Relaxed surfaces of BaRh2 (P63/mmc)

Miller indices refer to the conventional cell with roughly a = 5.6 Å, c = 9.1 Å. A slab's termination, or an adsorbate's site, needn't be the most stable one. Unless it was free, the lattice is the bulk crystal's, which may come from another functional.

A (10-10) slab (8 Ba and 16 Rh atoms), relaxed in RPBE:
24
Lattice="5.6778 0 0 0 9.1704 0 0 0 23.9952" pbc="T T F"
Ba 0 4.852 7.618
Ba 0 8.903 7.618
Rh 2.839 6.878 8.074
Rh 1.53 2.293 8.939
Rh 4.148 2.293 8.939
Rh 2.839 4.631 9.434
Rh 2.839 9.124 9.434
Rh 1.322 6.878 10.201
Rh 4.356 6.878 10.201
Ba 0 0.598 11.234
Ba 0 3.988 11.234
Rh 2.839 2.293 11.291
Rh 0 6.878 12.704
Ba 2.839 5.183 12.761
Ba 2.839 8.573 12.761
Rh 1.517 2.293 13.794
Rh 4.161 2.293 13.794
Rh 0 0.046 14.562
Rh 0 4.539 14.562
Rh 1.309 6.878 15.056
Rh 4.369 6.878 15.056
Rh 0 2.293 15.922
Ba 2.839 0.267 16.377
Ba 2.839 4.318 16.377

A (10-10) slab with H added as an adsorbate (8 Ba, 1 H and 16 Rh atoms), relaxed in RPBE with the first 12 atoms held:
25
Lattice="5.6778 0 0 0 9.1704 0 0 0 23.9952" pbc="T T F"
Ba 0 4.852 6.368
Ba 0 8.903 6.368
Rh 2.839 6.878 6.824
Rh 1.53 2.293 7.689
Rh 4.148 2.293 7.689
Rh 2.839 4.631 8.184
Rh 2.839 9.124 8.184
Rh 1.322 6.878 8.951
Rh 4.356 6.878 8.951
Ba 0 0.598 9.984
Rh 2.839 2.293 10.041
Ba 0 3.988 9.984
Rh 0 6.878 11.435
Ba 2.839 5.193 11.535
Ba 2.839 8.562 11.535
Rh 1.5 2.293 12.518
Rh 4.178 2.293 12.518
Rh 0 0.056 13.328
Rh 0 4.529 13.328
Rh 1.282 6.878 13.826
Rh 4.396 6.878 13.826
Rh 0 2.293 14.672
H 2.839 6.878 14.747
Ba 2.839 0.343 15.133
Ba 2.839 4.242 15.133

A (10-10) slab with H added as an adsorbate (8 Ba, 1 H and 16 Rh atoms), relaxed in RPBE with the first 12 atoms held:
25
Lattice="5.6778 0 0 0 9.1704 0 0 0 23.9952" pbc="T T F"
Ba 0 4.852 6.368
Ba 0 8.903 6.368
Rh 2.839 6.878 6.824
Rh 1.53 2.293 7.689
Rh 4.148 2.293 7.689
Rh 2.839 4.631 8.184
Rh 2.839 9.124 8.184
Rh 1.322 6.878 8.951
Rh 4.356 6.878 8.951
Ba 0 0.598 9.984
Rh 2.839 2.293 10.041
Ba 0 3.988 9.984
Ba 2.826 5.178 11.526
Rh 5.666 6.878 11.459
Ba 2.826 8.576 11.525
Rh 4.184 2.292 12.51
Rh 1.536 2.292 12.558
Rh 5.644 0.036 13.308
Rh 5.644 4.547 13.309
Rh 1.288 6.877 13.812
Rh 4.344 6.877 13.809
Rh 5.603 2.291 14.692
Ba 2.872 0.315 15.169
Ba 2.874 4.267 15.169
H 4.965 2.291 16.243
